Relaxed surfaces of HfN (Fm-3m)

Miller indices refer to the conventional cell with roughly a = 4.5 Å. A slab's termination, or an adsorbate's site, needn't be the most stable one. Unless it was free, the lattice is the bulk crystal's, which may come from another functional.

A (100) slab (4 Hf and 4 N atoms), relaxed in r2SCAN:
8
Lattice="3.1999 0 0 0 3.1999 0 0 0 21.788" pbc="T T F"
N 1.6 1.6 7.467
Hf 0 0 7.6
N 0 0 9.692
Hf 1.6 1.6 9.819
Hf 0 0 11.969
N 1.6 1.6 12.096
Hf 1.6 1.6 14.188
N 0 0 14.321

A (100) slab with O added as an adsorbate (16 Hf, 16 N and 1 O atoms), relaxed in r2SCAN with the first 16 atoms held:
33
Lattice="6.3998 0 0 0 6.3998 0 0 0 21.788" pbc="T T F"
N 1.6 1.6 6.217
N 4.8 1.6 6.217
N 1.6 4.8 6.217
N 4.8 4.8 6.217
Hf 0 0 6.35
Hf 3.2 0 6.35
Hf 0 3.2 6.35
Hf 3.2 3.2 6.35
N 0 0 8.442
N 3.2 0 8.442
N 0 3.2 8.442
N 3.2 3.2 8.442
Hf 1.6 1.6 8.569
Hf 4.8 1.6 8.569
Hf 1.6 4.8 8.569
Hf 4.8 4.8 8.569
Hf 0 3.237 10.693
Hf 3.2 3.257 10.72
Hf 3.2 6.342 10.72
Hf 0 6.363 10.693
N 1.625 1.6 10.843
N 4.774 1.6 10.843
N 1.601 4.8 10.956
N 4.798 4.8 10.956
N 0 0.139 12.855
Hf 1.605 1.6 12.9
Hf 4.795 1.6 12.9
N 0 3.061 12.855
N 3.2 3.206 13.122
N 3.2 6.393 13.122
Hf 1.479 4.8 13.245
Hf 4.92 4.8 13.245
O 0 4.8 14.637

A (100) slab with O added as an adsorbate (16 Hf, 16 N and 1 O atoms), relaxed in r2SCAN with the first 16 atoms held:
33
Lattice="6.3998 0 0 0 6.3998 0 0 0 21.788" pbc="T T F"
N 1.6 1.6 6.217
N 4.8 1.6 6.217
N 1.6 4.8 6.217
N 4.8 4.8 6.217
Hf 0 0 6.35
Hf 3.2 0 6.35
Hf 0 3.2 6.35
Hf 3.2 3.2 6.35
N 0 0 8.442
N 3.2 0 8.442
N 0 3.2 8.442
N 3.2 3.2 8.442
Hf 1.6 1.6 8.569
Hf 4.8 1.6 8.569
Hf 1.6 4.8 8.569
Hf 4.8 4.8 8.569
Hf 0.029 0.029 10.704
Hf 3.17 0.029 10.704
Hf 0.029 3.17 10.704
Hf 3.17 3.17 10.704
N 1.6 1.6 10.842
N 4.8 1.6 10.886
N 1.6 4.8 10.886
N 4.8 4.8 10.889
Hf 4.8 4.8 12.94
Hf 4.8 1.6 12.957
N 3.221 3.221 13.011
N 6.378 3.222 13.011
Hf 1.6 4.8 12.957
N 3.222 6.378 13.011
N 6.378 6.378 13.011
Hf 1.6 1.6 13.474
O 1.599 1.599 15.253
